Relaxed surfaces of ErRh3Ge2 (Imma)

Miller indices refer to the conventional cell with roughly a = 7.3 Å, b = 9.7 Å, c = 5.6 Å. A slab's termination, or an adsorbate's site, needn't be the most stable one. Unless it was free, the lattice is the bulk crystal's, which may come from another functional.

A (101) slab (12 Er, 24 Ge and 36 Rh atoms), relaxed in r2SCAN:
72
Lattice="9.2581 0 0 0 9.6215 0 0 0 28.6517" pbc="T T F"
Rh 7.18 7.216 8.157
Ge 4.108 0.673 8.441
Ge 4.108 4.138 8.441
Ge 8.78 5.376 8.37
Ge 8.78 9.056 8.37
Rh 1.84 0.017 8.954
Rh 1.84 4.794 8.954
Rh 6.381 4.881 8.967
Rh 6.381 9.552 8.967
Er 8.01 2.405 9.161
Er 3.658 7.216 9.175
Rh 5.214 2.405 9.912
Rh 0.493 7.216 9.889
Er 2.337 2.405 10.542
Rh 4.192 0 10.843
Rh 8.887 0.071 10.802
Rh 8.887 4.74 10.802
Rh 4.192 4.811 10.843
Er 7.04 7.216 10.828
Ge 6.535 0.723 11.229
Ge 6.535 4.088 11.229
Ge 1.909 5.647 11.194
Ge 1.909 8.785 11.194
Rh 8.078 2.405 12.114
Rh 3.599 7.216 12.151
Ge 0.58 0.84 12.965
Ge 0.58 3.971 12.965
Ge 5.21 5.56 12.992
Ge 5.21 8.872 12.992
Er 4.777 2.405 13.378
Rh 2.883 4.841 13.368
Rh 7.595 4.861 13.364
Rh 2.883 9.591 13.368
Rh 7.595 9.571 13.364
Er 0.313 7.216 13.522
Rh 1.924 2.405 14.32
Rh 6.454 7.216 14.332
Er 8.065 2.405 15.13
Rh 5.494 0.031 15.283
Rh 0.782 0.05 15.288
Rh 0.782 4.761 15.288
Rh 5.494 4.78 15.283
Er 3.601 7.216 15.274
Ge 3.167 0.749 15.66
Ge 3.167 4.061 15.66
Ge 7.798 5.65 15.687
Ge 7.798 8.782 15.687
Rh 4.778 2.405 16.501
Rh 0.3 7.216 16.537
Ge 1.842 5.534 17.423
Ge 1.842 8.899 17.423
Ge 6.469 0.836 17.458
Ge 6.469 3.974 17.458
Rh 4.186 0 17.809
Er 1.338 2.405 17.824
Rh 4.186 4.811 17.809
Rh 8.748 4.882 17.85
Rh 8.748 9.55 17.85
Er 6.04 7.216 18.11
Rh 3.164 7.216 18.739
Rh 7.884 2.405 18.763
Er 4.719 2.405 19.477
Er 0.367 7.216 19.491
Rh 1.997 0.07 19.685
Rh 1.997 4.741 19.685
Rh 6.537 4.828 19.697
Rh 6.537 9.605 19.697
Ge 4.27 5.484 20.21
Ge 4.27 8.948 20.21
Ge 8.855 0.565 20.281
Ge 8.855 4.245 20.281
Rh 1.197 2.405 20.495

A (101) slab (6 Er, 12 Ge and 18 Rh atoms), relaxed in r2SCAN with the first 12 atoms held:
36
Lattice="6.6762 0 0 -0.2569 6.6712 0 0 0 27.7761" pbc="T T F"
Rh 4.204 0.9 12.097
Ge 6.524 0.959 12.973
Ge 4.174 3.22 12.973
Rh 2.029 2.108 13.368
Rh 5.238 5.444 13.368
Er 1.619 5.152 13.473
Rh 6.242 3.018 14.326
Er 4.189 0.885 15.179
Rh 0.57 0.593 15.283
Rh 3.78 3.928 15.283
Ge 1.635 2.816 15.679
Ge 5.961 5.077 15.679
Rh 0.02 3.49 8.076
Ge 2.427 3.384 8.374
Ge -0.178 5.891 8.374
Rh 1.175 1.303 8.954
Rh 4.467 4.559 8.954
Er 4.184 0.879 9.151
Rh 1.845 5.386 9.872
Er -0.103 3.362 10.741
Rh 2.938 3.027 10.819
Rh 6.122 6.388 10.819
Ge 1.906 0.814 11.197
Ge 3.95 5.272 11.197
Rh 1.633 5.166 16.535
Ge 1.815 0.8 17.432
Ge 3.94 5.18 17.432
Rh 2.846 3.011 17.841
Rh 6.109 6.295 17.841
Er 5.866 2.627 18.091
Rh 3.927 0.612 18.77
Er 1.669 5.203 19.474
Rh 1.296 1.38 19.699
Rh 4.539 4.684 19.699
Ge 5.942 0.159 20.228
Ge 3.397 2.608 20.228

A (121) slab (16 Er, 32 Ge and 48 Rh atoms), relaxed in r2SCAN:
96
Lattice="9.2581 0 0 2.4989 13.1164 0 0 0 28.3583" pbc="T T F"
Ge 6.452 5.723 7.861
Ge 7.558 12.546 7.944
Rh 5.389 1.838 8.235
Ge 1.871 6.386 8.543
Ge 3.025 12.959 8.549
Rh 9.855 12.598 8.649
Rh 4.22 5.663 8.735
Rh 8.651 6.022 8.681
Rh 5.331 12.192 8.734
Er 8.047 2.345 8.81
Er 9.468 8.865 8.885
Rh 2.183 1.541 9.417
Ge 3.876 3.357 9.447
Rh 3.437 8.115 9.468
Ge 5.099 9.94 9.52
Rh 7.508 10.828 9.801
Rh 6.302 4.27 9.874
Rh 1.676 4.389 9.979
Rh 2.838 10.944 9.964
Er 6.603 7.335 10.358
Er 5.434 0.783 10.557
Ge 8.573 4.754 10.747
Ge 9.765 11.304 10.7
Rh 8.691 0.257 10.935
Rh 10.009 6.802 10.945
Ge 0.688 2.405 11.092
Ge 1.951 8.961 11.165
Er 3.491 6.102 11.511
Er 4.669 12.671 11.494
Rh 2.995 2.67 11.821
Rh 7.578 2.671 11.843
Rh 8.803 9.19 11.762
Rh 4.216 9.309 11.872
Ge 5.266 3.485 12.024
Ge 6.522 10.054 11.975
Rh 6.843 5.287 12.469
Rh 8.154 11.785 12.547
Ge 8.594 7.051 12.927
Ge 7.351 0.504 12.978
Rh 6.313 7.929 13.244
Rh 0.394 1.421 13.291
Rh 5.076 1.381 13.351
Rh 1.626 7.991 13.353
Er 1.054 4.381 13.586
Er 2.255 10.934 13.591
Ge 2.718 1.661 14.04
Ge 3.974 8.215 14.062
Rh 3.97 3.797 14.16
Rh 5.288 10.318 14.198
Ge 5.284 5.901 14.296
Ge 6.54 12.454 14.318
Er 7.003 3.182 14.767
Er 8.204 9.735 14.772
Rh 7.632 6.124 15.005
Rh 4.182 12.735 15.008
Rh 2.945 6.186 15.114
Rh 8.864 12.695 15.067
Ge 8.666 0.495 15.38
Ge 9.922 7.065 15.431
Rh 1.104 2.331 15.811
Rh 2.415 8.828 15.889
Ge 3.992 10.63 16.334
Ge 2.736 4.062 16.383
Rh 5.042 4.806 16.486
Rh 6.263 11.446 16.538
Rh 10.938 11.445 16.515
Rh 9.713 4.926 16.596
Er 5.767 8.014 16.847
Er 4.589 1.445 16.864
Ge 7.308 5.155 17.193
Ge 8.57 11.71 17.266
Rh 7.326 0.742 17.424
Rh 8.508 7.314 17.413
Ge 9.943 9.362 17.612
Ge 8.751 2.811 17.658
Er 1.325 0.217 17.801
Er 2.655 6.781 18
Rh 6.42 3.172 18.394
Rh 7.582 9.727 18.379
Rh 2.956 9.846 18.485
Rh 1.751 3.287 18.558
Ge 4.159 4.175 18.838
Rh 5.821 6.001 18.891
Ge 5.382 10.759 18.911
Rh 7.075 12.575 18.941
Er 9.048 5.251 19.474
Er 10.47 11.77 19.548
Rh 3.927 1.924 19.624
Rh 5.038 8.453 19.623
Rh 8.661 1.518 19.709
Rh 9.865 8.094 19.677
Ge 6.233 1.157 19.81
Ge 7.387 7.729 19.815
Rh 3.869 12.278 20.123
Ge 1.7 1.569 20.415
Ge 2.806 8.393 20.497

A (011) slab (12 Er, 24 Ge and 36 Rh atoms), relaxed in r2SCAN:
72
Lattice="7.3772 0 0 0 11.1293 0 0 0 29.7874" pbc="T T F"
Rh 1.691 5.381 7.753
Rh 1.997 10.946 7.753
Er 0.276 2.988 8.314
Er 3.412 8.552 8.314
Ge 3.746 5.371 8.925
Ge 7.32 10.936 8.925
Ge 3.779 0.347 9.185
Ge 7.287 5.911 9.185
Rh 5.85 1.447 10.004
Rh 5.216 7.012 10.004
Rh 1.612 1.418 10.132
Rh 5.66 4.274 10.086
Rh 2.076 6.983 10.132
Rh 5.406 9.838 10.086
Rh 1.758 4.298 10.252
Rh 1.931 9.863 10.252
Ge 3.7 2.722 10.507
Ge 7.366 8.287 10.507
Ge 0.009 2.91 11.248
Ge 3.68 8.475 11.248
Er 3.745 5.405 12.169
Er 7.321 10.97 12.169
Rh 2.149 2.804 12.517
Rh 5.227 2.802 12.454
Rh 1.539 8.368 12.517
Rh 5.839 8.367 12.454
Er 3.627 0.238 12.645
Er 0.062 5.802 12.645
Ge 0.011 2.694 13.846
Ge 3.677 8.259 13.846
Ge 3.699 2.985 14.361
Ge 7.366 8.55 14.361
Rh 1.856 1.441 14.926
Rh 5.544 1.429 14.861
Rh 1.584 4.219 14.918
Rh 5.794 4.215 14.869
Rh 1.833 7.005 14.926
Rh 5.521 6.993 14.861
Rh 2.105 9.783 14.918
Rh 5.272 9.78 14.869
Ge 3.678 5.449 15.426
Ge 0.011 11.014 15.426
Ge 3.7 0.175 15.941
Ge 7.366 5.74 15.941
Er 7.316 2.632 17.143
Er 3.75 8.196 17.143
Rh 1.538 0.067 17.333
Rh 5.838 0.066 17.27
Rh 2.15 5.632 17.333
Rh 5.228 5.63 17.27
Er 3.632 3.029 17.618
Er 0.056 8.593 17.618
Ge 7.368 5.524 18.539
Ge 3.698 11.089 18.539
Ge 0.012 0.147 19.281
Ge 3.677 5.712 19.281
Rh 5.62 4.136 19.536
Rh 5.446 9.7 19.536
Rh 5.301 1.452 19.656
Rh 1.718 4.16 19.701
Rh 5.765 7.016 19.656
Rh 1.971 9.725 19.701
Rh 2.161 1.422 19.783
Rh 1.528 6.987 19.783
Ge 0.09 2.523 20.602
Ge 3.598 8.087 20.602
Ge 3.631 3.063 20.862
Ge 0.057 8.627 20.862
Er 7.101 5.447 21.473
Er 3.965 11.011 21.473
Rh 5.686 3.053 22.034
Rh 5.38 8.618 22.034

A (110) slab (8 Er, 16 Ge and 24 Rh atoms), relaxed in r2SCAN:
48
Lattice="5.5936 0 0 0 12.1242 0 0 0 26.9888" pbc="T T F"
Ge 1.253 8.001 8.01
Rh 1.47 10.353 7.971
Ge 4.093 2.239 8.131
Rh 0.094 0.661 9.072
Er 3.962 9.412 9.126
Rh 2.725 0.569 9.231
Rh 2.855 6.615 9.245
Er 1.3 3.304 9.439
Rh 5.504 6.52 9.376
Ge 4.09 4.56 9.729
Ge 1.24 10.941 10.193
Rh 1.427 8.54 10.459
Rh 4.236 2.308 10.721
Ge 4.329 11.978 10.923
Ge 1.496 6.132 11.151
Rh 5.485 4.464 11.885
Rh 2.743 4.217 11.988
Er 4.326 7.33 11.964
Rh 2.812 10.36 11.992
Er 1.603 1.129 12.098
Rh 0.011 10.209 12.2
Ge 1.541 8.44 12.911
Ge 4.352 2.636 13.132
Rh 4.217 0.224 13.351
Rh 1.376 6.069 13.638
Ge 1.242 3.658 13.857
Ge 4.053 9.977 14.078
Rh 5.582 8.208 14.789
Er 3.99 5.164 14.891
Rh 2.85 2.076 15.001
Rh 2.782 8.057 14.996
Er 1.267 11.088 15.025
Rh 0.108 1.829 15.104
Ge 4.097 0.161 15.838
Ge 1.264 6.439 16.065
Rh 1.358 3.985 16.268
Rh 4.167 9.877 16.53
Ge 4.353 7.476 16.796
Ge 1.504 1.733 17.26
Er 4.294 2.989 17.55
Rh 0.089 11.897 17.612
Rh 2.739 11.802 17.744
Rh 2.869 5.724 17.758
Rh 5.5 5.632 17.917
Er 1.631 9.005 17.863
Ge 1.5 4.055 18.858
Rh 4.123 8.065 19.018
Ge 4.341 10.416 18.979
